Relaxed crystal structures

K3SnTe3 (C2/m), relaxed in r2SCAN+rVV10:
{"group": "C2/m", "cell": {"a": 9.829, "b": 13.897, "c": 9.127, "beta": 116.98}, "sites": [["K", "4e", 0.25, 0.25, 0], ["K", "4h", 0, 0.3482, 0.5], ["K", "4i", 0.8003, 0, 0.3222], ["Sn", "4i", 0.1222, 0, 0.1586], ["Te", "4i", 0.3897, 0, 0.1301], ["Te", "8j", 0.1037, 0.1625, 0.3174]]}

KTlSnTe5 (I4/mcm), relaxed in r2SCAN+rVV10:
{"group": "I4/mcm", "cell": {"a": 8.421, "c": 15.257}, "sites": [["K", "4a", 0, 0, 0.25], ["Tl", "4c", 0, 0, 0], ["Sn", "4b", 0, 0.5, 0.25], ["Te", "4d", 0, 0.5, 0], ["Te", "16l", 0.1839, 0.6839, 0.1354]]}

K2Ag2SnSe4 (C222), relaxed in r2SCAN+rVV10:
{"group": "C222", "cell": {"a": 6.283, "b": 13.573, "c": 6.107}, "sites": [["K", "4k", 0.25, 0.25, 0.7501], ["Sn", "2a", 0, 0, 0], ["Ag", "2b", 0, 0.5, 0], ["Ag", "2d", 0, 0, 0.5], ["Se", "8l", 0.2296, 0.1176, 0.2295]]}

K2Ag2SnSe4 (C222), relaxed in r2SCAN+rVV10:
{"group": "C222", "cell": {"a": 5.702, "b": 13.866, "c": 6.206}, "sites": [["K", "4k", 0.25, 0.25, 0.7527], ["Ag", "2a", 0, 0, 0], ["Ag", "2b", 0, 0.5, 0], ["Sn", "2c", 0.5, 0, 0.5], ["Se", "8l", 0.2457, 0.3833, 0.273]]}

K2SnCl6 (R-3), relaxed in r2SCAN+rVV10:
{"group": "R-3", "cell": {"a": 7.05, "c": 16.881}, "sites": [["K", "6c", 0, 0, 0.2522], ["Sn", "3a", 0, 0, 0], ["Cl", "18f", 0.2064, 0.3234, 0.0829]]}

CsKSn2 (C2/c), relaxed in r2SCAN+rVV10:
{"group": "C2/c", "cell": {"a": 15.155, "b": 7.531, "c": 13.892, "beta": 118.75}, "sites": [["Cs", "8f", 0.3585, 0.6909, 0.3554], ["K", "8f", 0.6409, 0.9231, 0.4519], ["Sn", "8f", 0.4361, 0.1912, 0.3075], ["Sn", "8f", 0.5931, 0.4569, 0.3569]]}
